Relaxed surfaces of RuCsC3N3 (R3m)

Miller indices refer to the conventional cell with roughly a = 7.3 Å, c = 9.0 Å. A slab's termination, or an adsorbate's site, needn't be the most stable one. Unless it was free, the lattice is the bulk crystal's, which may come from another functional.

A (10-11) slab (9 C, 3 Cs, 9 N and 3 Ru atoms), relaxed in r2SCAN+rVV10 with the first 8 atoms held:
24
Lattice="5.1923 0 0 -0.0531 5.192 0 0 0 29.893" pbc="T T F"
N 2.025 0.037 13.382
C 3.195 0.048 13.392
Ru 5.132 0.059 13.403
C 5.124 1.997 13.392
N 5.122 3.167 13.382
C 5.124 0.068 15.341
Cs 2.443 2.722 16.039
N 5.122 0.069 16.511
C 0.161 1.781 8.229
C 3.36 5.013 8.229
N 0.157 2.951 8.257
Ru 0.117 5.023 8.293
N 2.19 5.004 8.257
C 0.001 5.138 10.147
Cs 2.576 2.589 10.847
N 5.183 0.009 11.315
N 1.976 0.091 18.571
C 3.148 0.101 18.584
Ru 5.08 0.111 18.598
C 5.07 2.043 18.584
N 5.069 3.215 18.571
C 5.089 0.102 20.566
Cs 2.42 2.744 20.939
N 5.113 0.079 21.738

A (11-20) slab (9 C, 3 Cs, 9 N and 3 Ru atoms), relaxed in r2SCAN+rVV10:
24
Lattice="5.1923 0 0 0.1063 7.3797 0 0 0 28.0889" pbc="T T F"
N 5.194 2.657 8.8
C 5.182 1.596 9.292
Cs 2.62 3.595 10.421
C 2.03 7.335 10.408
N 3.203 7.313 10.421
Ru 5.172 0.002 10.454
C 0.053 1.255 11.821
N 5.243 5.744 11.753
N 0.067 2.101 12.63
C 0.072 4.974 12.639
Ru 0.089 3.632 14.044
C 2.028 3.622 14.044
N 3.197 3.591 14.044
Cs 2.777 7.324 14.044
N 0.067 2.101 15.459
C 0.072 4.974 15.45
C 0.053 1.255 16.268
N 5.243 5.744 16.336
Ru 5.172 0.002 17.634
Cs 2.62 3.595 17.668
C 2.03 7.335 17.681
N 3.203 7.313 17.668
C 5.182 1.596 18.797
N 5.194 2.657 19.289

A (21-31) slab (15 C, 5 Cs, 15 N and 5 Ru atoms), relaxed in r2SCAN+rVV10 with the first 18 atoms held:
40
Lattice="5.1923 0 0 0.1594 11.6566 0 0 0 29.8116" pbc="T T F"
N 5.209 1.402 12.372
N 0.07 5.141 12.815
Cs 2.803 10.574 13.08
C 0.069 4.098 13.346
C 0.122 7.888 13.637
N 3.168 2.339 14.209
Ru 0.06 2.368 14.218
C 1.998 2.353 14.214
N 0.123 8.41 14.684
N 0.017 0.493 15.127
Cs 2.75 5.926 15.392
C 0.175 11.106 15.658
C 0.069 3.239 15.949
N 3.274 9.347 16.521
Ru 0.166 9.376 16.531
C 2.104 9.362 16.526
N 0.07 3.761 16.997
N 0.123 7.501 17.44
N 5.163 3.06 8.884
C 5.138 1.899 9.032
C 1.869 -0.001 9.633
N 3.039 0.007 9.655
Ru 5.111 0.036 9.689
N 5.227 9.776 10.487
Cs 2.585 3.376 10.726
C 5.242 8.748 11.041
C 5.192 0.834 11.348
C 2.016 7.002 11.927
N 3.188 6.962 11.938
Ru 5.263 7.029 11.976
Cs 2.653 1.068 17.525
C 0.14 6.44 17.932
C 0.175 10.349 18.242
C 2.034 4.745 18.826
N 3.207 4.715 18.802
Ru 0.09 4.805 18.797
N 0.181 11.024 19.201
Cs 2.695 8.231 19.964
C 5.271 5.903 20.438
N 5.265 6.74 21.254

A (11-23) slab (15 C, 5 Cs, 15 N and 5 Ru atoms), relaxed in r2SCAN+rVV10 with the first 15 atoms held:
40
Lattice="5.1923 0 0 -0.0531 11.5625 0 0 0 28.5157" pbc="T T F"
C 5.124 3.78 12.286
N 1.971 9.272 12.853
C 3.142 9.276 12.867
Ru 5.079 9.281 12.882
N 5.122 3.255 13.332
C 5.071 11.018 13.742
Cs 2.443 5.838 14.101
N 5.122 0.506 14.258
C 5.071 8.419 14.617
N 1.971 2.348 15.184
C 3.142 2.353 15.198
Ru 5.079 2.358 15.213
N 5.069 7.895 15.663
C 5.071 4.094 16.073
Cs 2.389 10.477 16.432
N 2.174 11.475 8.156
C 3.358 11.51 8.17
Ru 0.114 11.561 8.275
C 0.092 1.752 9.009
N 0.06 2.777 9.58
Cs 2.547 8.278 9.889
C 0.005 10.641 9.908
N 2.07 4.625 10.497
C 3.244 4.599 10.5
Ru -0.005 4.577 10.572
N 5.138 10.168 10.985
C 5.157 6.348 11.391
N 5.134 7.4 11.913
Cs 2.5 1.253 12.017
N 5.073 5.153 16.563
C 5.074 1.722 17.086
N 1.918 6.98 17.493
C 3.091 6.977 17.53
Ru 5.042 6.972 17.511
N 5.083 1.592 18.246
C 5.01 8.809 18.235
N 4.983 9.966 18.383
C 5.044 5.969 19.215
Cs 2.455 3.474 19.293
N 5.053 5.206 20.098
